Relaxed structures from a DFT study of an O vacancy holding one H in amorphous In-Ga-Zn oxide (In:Ga:Zn = 1:2:1)

They can include metastable forms and reference structures, such as a clean host or a free molecule. Learned potentials proposed many of the starting structures, and made any amorphous part.

A periodic cell (Ga36HIn18O98Zn18, charge +1), relaxed in r2SCAN:
171
Lattice="13.0268 0 0 0 13.0268 0 0 0 13.0268" pbc="T T T"
Ga 3.398 8.184 0.068
O 8.431 12.915 0.14
O 12.846 3.806 0.172
Ga 1.377 2.792 0.411
Ga 10.415 8.066 0.408
O 8.105 5.402 0.533
O 6.992 2.55 0.639
O 4.853 9.091 0.613
Ga 8.587 1.569 0.706
O 12.344 8.592 0.707
Ga 11.873 10.579 0.674
H 11.425 12.227 0.738
O 10.137 9.868 0.812
Ga 12.907 0.315 0.881
Ga 11.303 3.107 0.928
O 0.715 11.617 0.885
Ga 1.443 5.935 1.144
Zn 8.77 11.244 1.064
O 1.547 1.235 1.41
O 2.216 4.263 1.406
O 4.212 2.365 1.491
O 2.949 7.014 1.524
O 7.34 9.909 1.648
O 11.841 1.591 1.862
Ga 9.111 5.529 2.022
O 9.731 7.293 2.041
O 10.585 4.396 2.127
In 3.412 0.507 2.386
Ga 3.734 3.981 2.403
O 5.493 4.53 2.431
O 0.203 6.245 2.412
Zn 5.688 8.983 2.371
O 8.54 1.715 2.573
Ga 8.439 8.621 2.598
In 6.407 2.357 2.664
O 6.951 7.496 2.658
Zn 12.653 8.169 2.658
O 12.122 10.314 2.707
O 3.127 11.509 2.748
In 1.151 10.851 2.791
O 9.571 11.889 2.791
O 5.53 0.389 2.919
Ga 2.791 7.744 3.213
O 1.365 8.866 3.248
Ga 6.441 5.874 3.283
O 8.132 5.099 3.61
In 11.762 5.346 3.568
O 4.241 8.749 3.551
Ga 9.158 0.377 3.671
Zn 11.744 1.927 3.707
Ga 10.563 10.607 3.671
O 9.33 9.306 4.024
O 3.18 3.912 4.207
O 3.012 1.024 4.343
O 12.508 3.53 4.29
O 12.057 7.199 4.549
Ga 6.042 12.558 4.455
O 10.733 0.668 4.637
In 3.504 10.359 4.596
O 6.055 2.712 4.704
O 2.39 6.722 4.695
O 5.534 6.277 4.788
O 5.54 10.86 4.827
O 7.76 0.165 4.851
Zn 1.355 3.774 4.932
O 1.529 11.194 4.958
Zn 4.21 2.32 5.153
Zn 3.815 5.472 5.194
Ga 8.596 4.609 5.393
O 11.213 10.979 5.402
In 1.553 0.213 5.533
O 10.408 5.119 5.45
Ga 0.707 7.01 5.45
O 8.626 2.818 5.719
Ga 7.13 1.674 5.864
O 5.56 0.398 6.078
O 1.08 2.219 6.061
O 0.556 5.245 6.108
Zn 10.785 7.015 6.062
Zn 11.787 3.756 6.16
Ga 11.199 0.01 6.329
O 3.711 9.217 6.427
Ga 6.114 6.464 6.516
O 0.555 8.465 6.508
In 0.142 10.479 6.559
In 5.979 9.91 6.654
O 12.957 12.61 6.728
O 7.576 5.385 6.775
In 9.822 10.192 6.755
O 9.463 8.174 6.864
O 11.223 1.824 7.049
O 7.8 10.848 7.025
O 4.008 2.374 7.135
O 4.409 5.775 7.071
Zn 3.25 7.383 7.294
O 2.663 0.16 7.389
O 6.265 8.025 7.438
Ga 4.471 0.524 7.509
Zn 9.363 2.314 7.467
O 9.993 12.26 7.51
Ga 2.148 2.208 7.556
O 7.68 1.183 7.677
Ga 8.196 12.426 7.927
O 12.264 3.989 8.066
Ga 0.804 5.077 8.072
O 11.406 6.773 8.104
O 11.732 9.807 8.063
O 2.231 3.9 8.231
O 1.609 6.744 8.171
Ga 3.326 9.919 8.159
O 1.66 10.615 8.216
O 4.9 10.915 8.201
Zn 4.289 4.201 8.313
Zn 12.978 8.078 8.407
Ga 12.289 2.17 8.561
Ga 9.873 7.772 8.616
O 9.254 3.716 8.734
O 6.011 3.489 8.945
Zn 10.745 5.063 8.883
O 0.987 1.642 8.956
In 7.511 4.949 9.004
In 1.443 12.535 9.041
O 3.658 8.32 9.082
O 4.906 0.43 9.261
Zn 5.606 7.966 9.367
O 8.979 6.457 9.513
O 7.616 12.146 9.643
O 9.734 9.269 9.73
In 6.502 1.687 9.79
Zn 6.049 11.01 9.76
O 12.61 12.293 9.753
O 11.209 1.802 9.972
O 3.554 5.037 10.041
O 6.174 6.256 10.049
In 11.441 10.594 10.008
O 0.747 5.074 10.117
In 2.21 6.865 10.241
Zn 2.115 3.7 10.327
O 0.397 8.016 10.355
O 6.587 9.204 10.518
In 9.611 2.895 10.77
O 10.78 4.649 10.804
O 8.194 1.372 10.888
O 2.474 12.348 10.9
Ga 11.767 0.356 10.971
Ga 8.401 9.199 10.991
O 10.349 12.183 11.022
Ga 4.21 12.938 10.985
Ga 4.852 5.656 11.139
O 7.948 4.28 11.165
Ga 8.548 12.527 11.302
O 5.222 11.523 11.481
O 5.044 1.438 11.614
In 9.198 5.998 11.629
In 12.488 5.375 11.724
O 3.793 7.079 11.696
O 12.571 10.298 11.826
O 2.555 2.861 12.013
O 8.125 10.746 11.976
Zn 1.524 11.153 12.118
Ga 0.369 8.5 12.156
O 12.825 1.033 12.257
O 8.831 7.962 12.252
O 5.242 4.359 12.421
O 1.025 6.58 12.509
Ga 4.314 2.729 12.636
O 10.988 6.503 12.633
O 2.028 9.287 12.568
In 6.239 10.14 12.637
Ga 7.057 4.135 12.785
O 9.894 2.602 12.916

A periodic cell (Ga36HIn18O98Zn18, charge +1), relaxed in HSE06:
171
Lattice="13.0268 0 0 0 13.0268 0 0 0 13.0268" pbc="T T T"
Ga 3.395 8.177 0.063
O 8.437 12.914 0.126
O 12.847 3.803 0.171
Ga 1.385 2.803 0.423
Ga 10.411 8.074 0.388
O 8.127 5.383 0.529
O 6.996 2.552 0.641
O 4.857 9.084 0.582
Ga 8.585 1.561 0.703
O 12.342 8.592 0.711
Ga 11.879 10.576 0.678
H 11.426 12.23 0.745
O 10.145 9.874 0.775
Ga 12.914 0.319 0.878
Ga 11.307 3.102 0.925
O 0.717 11.623 0.9
Zn 8.772 11.24 1.062
Ga 1.447 5.938 1.152
O 1.552 1.24 1.404
O 2.222 4.268 1.415
O 4.207 2.36 1.49
O 2.942 7.025 1.529
O 7.335 9.898 1.624
O 11.858 1.599 1.864
Ga 9.117 5.528 2.022
O 9.723 7.291 2.005
O 10.6 4.408 2.122
Zn 5.676 8.957 2.341
In 3.394 0.506 2.396
Ga 3.738 3.972 2.409
O 5.492 4.524 2.428
O 0.203 6.233 2.417
O 8.523 1.685 2.567
O 6.942 7.481 2.633
Zn 12.657 8.16 2.65
Ga 8.426 8.607 2.567
In 6.397 2.325 2.65
O 12.117 10.323 2.706
In 1.139 10.851 2.802
O 3.1 11.521 2.764
O 9.56 11.868 2.804
O 5.505 0.378 2.915
Ga 2.778 7.759 3.214
O 1.355 8.873 3.241
Ga 6.444 5.863 3.274
O 4.226 8.768 3.534
O 8.142 5.117 3.612
In 11.775 5.335 3.572
Ga 9.144 0.356 3.672
Zn 11.731 1.926 3.706
Ga 10.553 10.581 3.675
O 9.326 9.274 3.983
O 3.182 3.917 4.206
O 2.994 1.025 4.342
O 12.498 3.528 4.302
Ga 6.017 12.569 4.46
O 10.713 0.669 4.637
O 12.065 7.171 4.556
In 3.501 10.358 4.599
O 6.049 2.689 4.675
O 2.384 6.739 4.698
O 7.738 0.165 4.839
O 5.547 6.274 4.779
Zn 1.353 3.757 4.936
O 5.517 10.878 4.856
O 1.537 11.19 4.968
Zn 4.205 2.315 5.152
Zn 3.816 5.491 5.175
Ga 8.595 4.622 5.397
O 11.2 10.943 5.403
O 10.403 5.124 5.457
Ga 0.706 7.004 5.468
In 1.574 0.197 5.556
O 8.604 2.836 5.725
Ga 7.128 1.675 5.85
O 5.542 0.42 6.075
O 1.094 2.202 6.059
O 0.573 5.237 6.12
Zn 10.783 7.022 6.066
Zn 11.788 3.777 6.171
Ga 11.195 0.028 6.325
O 3.704 9.224 6.425
Ga 6.116 6.467 6.506
O 0.52 8.464 6.513
In 0.138 10.478 6.565
In 5.99 9.924 6.658
O 12.945 12.6 6.687
O 7.574 5.393 6.779
In 9.84 10.205 6.791
O 9.485 8.196 6.885
O 7.812 10.85 7.022
O 11.214 1.834 7.051
O 3.994 2.387 7.137
O 4.414 5.776 7.056
Zn 3.265 7.385 7.3
O 2.671 0.17 7.41
O 6.253 8.034 7.413
Ga 4.473 0.557 7.517
Zn 9.345 2.323 7.468
O 9.99 12.273 7.494
Ga 2.134 2.203 7.565
O 7.675 1.177 7.658
Ga 8.196 12.431 7.92
O 12.27 3.991 8.078
Ga 0.815 5.072 8.084
O 11.404 6.774 8.124
O 11.738 9.83 8.086
O 1.613 6.739 8.167
Ga 3.334 9.92 8.152
O 1.677 10.636 8.201
O 4.917 10.889 8.212
O 2.222 3.879 8.267
Zn 4.291 4.209 8.308
Zn 12.975 8.075 8.418
Ga 12.275 2.171 8.562
Ga 9.878 7.77 8.63
O 9.252 3.716 8.748
O 0.961 1.614 8.934
O 6.021 3.492 8.948
Zn 10.749 5.06 8.908
In 7.517 4.947 9.011
O 3.66 8.323 9.078
In 1.45 12.529 9.059
O 4.932 0.428 9.259
Zn 5.62 7.97 9.356
O 8.985 6.448 9.517
O 7.641 12.136 9.635
In 6.494 1.706 9.807
O 9.751 9.255 9.755
Zn 6.068 11.013 9.768
O 12.627 12.278 9.775
O 11.202 1.798 9.974
O 3.562 5.053 10.03
O 6.172 6.251 10.036
In 11.449 10.592 10.03
O 0.75 5.095 10.129
In 2.219 6.879 10.226
Zn 2.125 3.734 10.351
O 0.433 8.031 10.361
O 6.595 9.202 10.517
In 9.61 2.892 10.776
O 10.783 4.633 10.828
O 8.191 1.372 10.87
O 2.49 12.344 10.902
Ga 11.77 0.354 10.967
Ga 8.404 9.197 10.999
O 10.354 12.183 11.013
Ga 4.221 12.937 10.982
Ga 4.855 5.662 11.134
O 7.957 4.283 11.17
Ga 8.555 12.524 11.292
O 5.236 11.534 11.488
O 5.029 1.451 11.601
In 9.202 5.999 11.626
In 12.492 5.371 11.73
O 3.778 7.066 11.697
O 12.574 10.288 11.835
O 2.559 2.879 12.028
O 8.115 10.747 11.967
Zn 1.532 11.146 12.133
Ga 0.372 8.492 12.166
O 12.812 1.031 12.259
O 8.812 7.951 12.252
O 5.251 4.358 12.408
O 1.011 6.576 12.526
Ga 4.315 2.734 12.641
O 11.004 6.559 12.551
O 2.029 9.281 12.575
In 6.24 10.14 12.628
Ga 7.063 4.135 12.785
O 9.893 2.594 12.923

A periodic cell (Ga36HIn18O98Zn18, charge +1), relaxed in r2SCAN:
171
Lattice="13.0268 0 0 0 13.0268 0 0 0 13.0268" pbc="T T T"
Ga 3.373 8.245 0.016
O 8.527 12.914 0.143
O 12.773 3.855 0.211
Ga 1.356 2.987 0.309
Ga 10.356 8.082 0.385
O 8.1 5.391 0.55
O 6.983 2.516 0.644
O 4.826 9.144 0.586
Ga 8.602 1.571 0.711
O 10.196 9.944 0.655
O 12.37 8.474 0.76
Ga 11.973 10.337 0.765
Ga 12.793 0.489 0.958
Ga 11.234 3.159 1.033
Zn 8.782 11.248 1.096
O 0.146 11.751 1.108
Ga 1.449 5.988 1.188
O 2.264 4.307 1.365
O 1.448 1.437 1.457
O 4.186 2.285 1.49
O 2.913 7.118 1.502
O 7.338 9.932 1.638
O 11.684 1.586 1.929
Ga 9.09 5.598 2.045
O 9.677 7.377 2.025
O 10.582 4.515 2.13
Zn 5.652 8.991 2.337
H 1.328 1.693 2.394
Ga 3.759 3.933 2.394
O 5.519 4.489 2.427
In 3.701 0.387 2.502
O 0.247 6.221 2.498
O 8.581 1.746 2.576
O 6.899 7.485 2.616
Ga 8.362 8.633 2.634
In 6.499 2.371 2.703
O 2.982 11.529 2.742
Zn 12.65 8.136 2.781
O 12.005 10.118 2.814
O 9.683 11.956 2.763
O 5.744 0.316 2.93
In 0.925 11.051 3.029
Ga 2.744 7.864 3.183
O 1.346 9.009 3.207
Ga 6.426 5.864 3.288
O 8.135 5.14 3.635
In 11.809 5.256 3.646
O 4.241 8.79 3.55
Ga 9.267 0.451 3.69
Ga 10.49 10.612 3.743
Zn 12.28 1.439 3.801
O 9.183 9.38 4.061
O 12.54 3.396 4.213
O 3.18 3.975 4.177
O 3.047 1.141 4.282
Ga 6.19 12.49 4.509
O 12.039 7.16 4.573
In 3.478 10.368 4.622
O 10.744 0.723 4.741
O 6.085 2.709 4.712
O 2.381 6.821 4.666
O 5.534 6.292 4.79
O 5.545 10.835 4.833
O 7.866 0.164 4.88
Zn 1.354 3.783 4.893
Zn 4.224 2.388 5.142
O 1.58 11.176 5.104
In 1.272 0.348 5.205
Zn 3.777 5.556 5.162
Ga 8.623 4.603 5.41
O 10.445 5.052 5.482
Ga 0.708 7.015 5.454
O 11.197 10.994 5.451
O 8.627 2.817 5.743
Ga 7.151 1.662 5.88
O 5.629 0.366 6.077
O 1.031 2.306 6.104
Zn 11.813 3.514 6.08
O 0.604 5.249 6.063
Zn 10.81 6.947 6.112
O 3.723 9.18 6.445
Ga 11.207 12.986 6.382
Ga 6.116 6.436 6.522
O 0.485 8.441 6.534
In 0.181 10.469 6.618
In 5.983 9.866 6.655
O 7.587 5.373 6.786
In 9.836 10.173 6.827
O 9.485 8.153 6.874
O 12.962 12.584 6.897
O 7.8 10.835 7.029
O 11.227 1.787 7.107
O 4.051 2.388 7.103
O 4.405 5.756 7.058
O 2.631 0.212 7.228
Zn 3.261 7.365 7.306
Ga 4.442 0.513 7.43
Ga 2.177 2.171 7.502
Zn 9.375 2.304 7.479
O 6.279 7.991 7.458
O 10.008 12.227 7.602
O 7.701 1.173 7.697
Ga 8.197 12.411 7.933
O 12.269 3.992 8.007
Ga 0.826 5.039 8.01
O 11.388 6.751 8.143
O 11.741 9.807 8.119
O 2.253 3.867 8.215
O 1.611 6.711 8.162
Ga 3.341 9.888 8.178
O 4.91 10.88 8.196
Zn 4.302 4.177 8.299
O 1.667 10.552 8.275
Zn 12.965 8.042 8.43
Ga 12.32 2.208 8.572
Ga 9.849 7.742 8.633
O 9.257 3.696 8.756
In 1.375 12.56 8.816
O 6.02 3.47 8.947
Zn 10.758 5.021 8.862
O 1.006 1.657 8.967
In 7.505 4.928 9.02
O 3.66 8.284 9.102
O 4.911 0.419 9.183
Zn 5.607 7.932 9.384
O 8.929 6.459 9.533
In 6.521 1.645 9.745
O 9.714 9.251 9.744
Zn 6.054 11.004 9.742
O 7.615 12.151 9.652
O 11.258 1.783 9.988
In 11.412 10.57 10.047
O 12.825 12.134 10.046
O 0.747 5.017 10.115
O 3.557 4.996 10.051
O 6.168 6.231 10.091
In 2.215 6.804 10.225
Zn 2.115 3.632 10.262
O 0.384 7.936 10.364
O 6.571 9.201 10.517
O 2.472 12.335 10.704
In 9.627 2.878 10.785
O 10.764 4.643 10.795
O 8.203 1.363 10.893
Ga 4.185 12.92 10.883
Ga 11.826 0.346 10.974
Ga 8.375 9.193 10.999
O 10.386 12.193 11.025
O 7.946 4.26 11.184
Ga 4.836 5.626 11.166
Ga 8.568 12.528 11.3
O 5.203 11.53 11.446
O 5.023 1.407 11.558
In 9.161 5.996 11.629
Zn 1.37 11.027 11.576
In 12.464 5.388 11.689
O 3.768 7.052 11.713
O 12.557 10.188 11.864
O 2.554 2.81 11.987
O 8.117 10.759 11.967
Ga 0.369 8.4 12.173
O 12.783 1.083 12.313
O 8.757 7.962 12.281
O 5.23 4.319 12.446
O 1.013 6.538 12.526
O 10.971 6.579 12.54
O 1.994 9.32 12.455
Ga 4.329 2.669 12.629
In 6.226 10.17 12.613
Ga 7.055 4.114 12.803
O 9.888 2.639 12.939

A periodic cell (Ga36HIn18O98Zn18, charge +1), relaxed in HSE06:
171
Lattice="13.0268 0 0 0 13.0268 0 0 0 13.0268" pbc="T T T"
Ga 3.374 8.23 0.012
O 8.538 12.915 0.13
O 12.771 3.848 0.205
Ga 1.363 3.007 0.332
Ga 10.353 8.089 0.365
O 8.118 5.376 0.544
O 4.834 9.126 0.557
O 10.207 9.947 0.632
Ga 8.6 1.564 0.71
O 6.987 2.521 0.652
O 12.368 8.477 0.759
Ga 11.979 10.333 0.77
Ga 12.792 0.491 0.949
Ga 11.232 3.159 1.027
Zn 8.783 11.243 1.09
O 0.129 11.757 1.132
Ga 1.45 5.997 1.201
O 2.267 4.317 1.383
O 1.436 1.445 1.451
O 4.172 2.278 1.488
O 2.908 7.128 1.51
O 7.333 9.919 1.617
O 11.691 1.593 1.919
Ga 9.093 5.596 2.043
O 9.671 7.371 1.992
O 10.593 4.526 2.124
Zn 5.64 8.965 2.312
H 1.319 1.674 2.39
Ga 3.762 3.921 2.402
O 5.518 4.477 2.428
In 3.698 0.385 2.513
O 0.241 6.217 2.502
O 8.568 1.717 2.572
O 6.892 7.469 2.596
Ga 8.351 8.619 2.604
In 6.501 2.348 2.699
O 2.964 11.545 2.75
Zn 12.649 8.139 2.781
O 12 10.122 2.816
O 9.66 11.931 2.778
O 5.73 0.31 2.932
In 0.916 11.055 3.039
Ga 2.734 7.886 3.183
O 1.336 9.021 3.196
Ga 6.427 5.853 3.279
O 4.225 8.82 3.535
O 8.14 5.149 3.634
In 11.81 5.257 3.647
Ga 9.252 0.427 3.693
Ga 10.477 10.587 3.749
Zn 12.255 1.45 3.798
O 9.18 9.347 4.027
O 12.529 3.411 4.228
O 3.184 3.976 4.179
O 3.054 1.131 4.286
Ga 6.169 12.505 4.521
O 12.047 7.142 4.582
In 3.477 10.377 4.632
O 10.727 0.711 4.738
O 6.085 2.69 4.693
O 2.376 6.838 4.662
O 5.543 6.29 4.779
O 7.847 0.168 4.877
Zn 1.351 3.779 4.902
O 5.526 10.856 4.865
Zn 4.224 2.386 5.149
Zn 3.777 5.574 5.142
O 1.584 11.169 5.105
In 1.265 0.346 5.182
Ga 8.618 4.614 5.413
O 10.435 5.063 5.482
Ga 0.71 7.013 5.467
O 11.181 10.97 5.453
O 8.61 2.835 5.755
Ga 7.152 1.664 5.876
O 5.619 0.387 6.082
O 1.05 2.289 6.093
Zn 11.798 3.533 6.09
O 0.623 5.25 6.076
Zn 10.807 6.957 6.119
O 3.721 9.19 6.445
Ga 11.21 12.987 6.373
Ga 6.115 6.44 6.511
O 0.466 8.442 6.537
In 0.189 10.468 6.626
In 5.994 9.88 6.662
O 7.582 5.382 6.787
O 9.503 8.175 6.898
In 9.854 10.185 6.858
O 12.962 12.573 6.871
O 4.407 5.758 7.041
O 7.812 10.835 7.03
O 11.22 1.793 7.1
O 4.04 2.397 7.11
O 2.642 0.217 7.262
Zn 3.275 7.368 7.315
Ga 4.445 0.537 7.445
O 6.266 7.999 7.435
Ga 2.163 2.155 7.509
Zn 9.364 2.307 7.485
O 10.008 12.237 7.587
O 7.699 1.167 7.691
Ga 8.202 12.413 7.93
O 12.273 3.993 8.016
Ga 0.837 5.031 8.017
O 11.748 9.822 8.137
O 2.241 3.842 8.243
O 1.616 6.705 8.16
O 11.386 6.753 8.159
Ga 3.352 9.889 8.174
O 4.928 10.856 8.21
Zn 4.302 4.179 8.289
O 1.683 10.562 8.265
Zn 12.965 8.038 8.438
Ga 12.304 2.205 8.567
Ga 9.856 7.743 8.649
O 9.257 3.698 8.768
In 1.375 12.553 8.822
O 0.976 1.631 8.947
O 6.032 3.474 8.949
Zn 10.765 5.019 8.886
In 7.512 4.927 9.024
O 3.666 8.285 9.101
O 4.942 0.413 9.186
Zn 5.623 7.936 9.375
O 8.937 6.45 9.535
O 7.642 12.136 9.648
In 6.519 1.66 9.751
O 9.734 9.238 9.772
Zn 6.072 11.009 9.754
O 11.244 1.782 9.983
O 3.563 5.008 10.037
O 12.818 12.134 10.03
O 0.748 5.038 10.128
O 6.166 6.225 10.079
In 11.427 10.565 10.065
In 2.223 6.814 10.211
Zn 2.122 3.662 10.283
O 0.425 7.955 10.369
O 6.582 9.201 10.521
O 2.484 12.327 10.7
In 9.623 2.877 10.79
O 10.768 4.63 10.82
O 8.2 1.363 10.877
Ga 4.194 12.918 10.88
Ga 11.821 0.341 10.956
Ga 8.382 9.195 11.009
O 10.389 12.185 11.011
O 7.954 4.266 11.189
Ga 4.839 5.626 11.158
Ga 8.577 12.524 11.292
O 5.004 1.417 11.549
O 5.212 11.538 11.457
In 9.166 6 11.623
Zn 1.401 11.006 11.583
In 12.467 5.386 11.696
O 3.754 7.033 11.713
O 12.575 10.19 11.867
O 2.551 2.834 12.005
O 8.108 10.76 11.966
Ga 0.374 8.395 12.18
O 12.759 1.063 12.307
O 8.744 7.953 12.28
O 5.238 4.314 12.432
O 0.998 6.534 12.546
O 10.987 6.639 12.455
O 2 9.309 12.467
Ga 4.325 2.672 12.632
In 6.225 10.167 12.604
Ga 7.06 4.113 12.802
O 9.88 2.638 12.945

A periodic cell (Ga36HIn18O98Zn18, charge +1), relaxed in r2SCAN:
171
Lattice="13.0268 0 0 0 13.0268 0 0 0 13.0268" pbc="T T T"
Ga 3.358 8.283 0.016
O 8.5 12.915 0.119
O 12.852 3.811 0.225
Ga 1.445 2.907 0.396
Ga 10.37 8.078 0.375
O 8.133 5.393 0.53
O 6.992 2.525 0.587
O 4.797 9.199 0.599
Ga 8.607 1.573 0.687
O 10.188 9.935 0.674
O 12.369 8.476 0.78
Ga 11.965 10.346 0.781
Ga 13.011 0.504 0.972
Ga 11.304 3.095 1.011
Zn 8.777 11.251 1.071
O 0.18 11.718 1.117
Ga 1.445 5.986 1.17
O 1.641 1.325 1.369
O 2.288 4.333 1.377
O 4.25 2.373 1.46
O 2.897 7.137 1.485
O 7.332 9.936 1.622
O 11.804 1.562 1.926
Ga 9.122 5.569 2.028
O 9.688 7.358 2.007
O 10.61 4.476 2.095
In 3.483 0.464 2.275
Zn 5.647 9.008 2.336
Ga 3.788 4.007 2.38
O 5.54 4.537 2.403
O 8.526 1.721 2.546
O 0.245 6.219 2.485
In 6.415 2.328 2.614
O 6.894 7.504 2.6
Ga 8.369 8.628 2.602
O 9.655 11.942 2.75
Zn 12.642 8.134 2.782
O 11.989 10.119 2.83
O 2.927 11.603 2.822
O 5.538 0.34 2.873
In 0.894 11.047 3.057
Ga 2.732 7.863 3.17
O 1.335 9.006 3.248
Ga 6.452 5.884 3.28
O 4.225 8.794 3.541
O 8.16 5.163 3.626
In 11.803 5.248 3.619
Ga 9.23 0.439 3.661
Ga 10.463 10.609 3.741
Zn 12.285 1.459 3.798
H 2.404 1.966 3.984
O 9.174 9.36 4.047
O 3.034 1.267 4.212
O 3.19 3.963 4.179
O 12.525 3.411 4.261
Ga 6.073 12.52 4.418
O 6.124 2.737 4.643
O 2.366 6.794 4.637
O 12.036 7.146 4.564
In 3.446 10.363 4.616
O 10.705 0.722 4.715
O 7.776 0.149 4.796
O 5.546 6.293 4.783
O 5.503 10.854 4.818
Zn 1.323 3.883 4.94
O 1.55 11.147 5.149
Zn 4.322 2.473 5.215
Zn 3.784 5.574 5.151
In 1.133 0.276 5.285
Ga 8.61 4.593 5.394
Ga 0.705 7.028 5.446
O 10.43 5.052 5.476
O 11.16 11.001 5.453
O 8.628 2.804 5.725
Ga 7.148 1.649 5.814
O 5.515 0.438 5.97
O 1.141 2.305 6.037
Zn 11.729 3.533 6.088
O 0.599 5.286 6.104
Zn 10.809 6.942 6.104
O 3.713 9.171 6.436
Ga 11.151 12.978 6.359
Ga 6.123 6.436 6.517
O 0.466 8.433 6.54
In 5.96 9.87 6.622
In 0.145 10.451 6.647
O 7.582 5.358 6.779
In 9.807 10.166 6.831
O 9.483 8.142 6.868
O 12.895 12.568 6.941
O 4.409 5.752 7.048
O 7.774 10.826 7.021
O 11.202 1.785 7.083
O 4.052 2.383 7.133
O 2.61 0.194 7.206
Zn 3.271 7.36 7.321
Ga 4.426 0.48 7.422
O 6.275 8 7.436
Ga 2.178 2.17 7.509
Zn 9.338 2.285 7.473
O 7.648 1.153 7.639
O 9.967 12.23 7.592
Ga 8.161 12.403 7.923
O 12.268 3.974 8.001
Ga 0.821 5.044 8.045
O 11.398 6.741 8.134
O 11.708 9.796 8.121
O 2.247 3.859 8.247
O 1.624 6.718 8.172
Ga 3.33 9.9 8.158
O 4.89 10.915 8.156
Zn 4.297 4.191 8.315
O 1.654 10.553 8.275
Zn 12.968 8.022 8.434
Ga 12.292 2.186 8.559
Ga 9.861 7.737 8.625
O 9.263 3.678 8.748
In 1.367 12.553 8.835
O 0.976 1.627 8.919
Zn 10.763 5.013 8.869
O 6.014 3.48 8.957
In 7.516 4.92 9.018
O 3.672 8.31 9.095
O 4.89 0.423 9.174
Zn 5.616 7.947 9.361
O 8.965 6.43 9.516
O 7.575 12.161 9.64
In 6.501 1.646 9.741
O 9.69 9.242 9.73
Zn 6.019 11.005 9.728
O 11.243 1.738 9.971
O 3.567 5.064 10.037
O 0.74 5.046 10.106
O 6.193 6.255 10.072
In 11.398 10.546 10.057
O 12.836 12.095 10.088
In 2.219 6.854 10.234
Zn 2.138 3.698 10.294
O 0.403 7.991 10.353
O 6.556 9.214 10.51
O 2.462 12.347 10.714
In 9.638 2.86 10.781
O 10.789 4.614 10.801
O 8.2 1.36 10.862
Ga 4.171 12.938 10.885
Ga 11.806 0.314 10.992
Ga 8.36 9.186 10.995
O 10.358 12.172 10.989
O 7.972 4.264 11.165
Ga 4.853 5.681 11.154
Ga 8.55 12.524 11.28
O 5.194 11.546 11.438
O 5.025 1.425 11.544
In 9.195 5.993 11.614
Zn 1.319 11.047 11.582
In 12.486 5.331 11.72
O 3.783 7.101 11.711
O 12.51 10.171 11.882
O 2.587 2.888 11.986
O 8.11 10.755 11.957
Ga 0.347 8.402 12.176
O 12.726 1.058 12.327
O 8.767 7.954 12.269
O 5.259 4.368 12.416
O 1.013 6.545 12.509
O 11.009 6.606 12.489
O 1.968 9.338 12.455
Ga 4.354 2.726 12.591
In 6.214 10.189 12.61
Ga 7.075 4.136 12.778
O 9.92 2.617 12.935
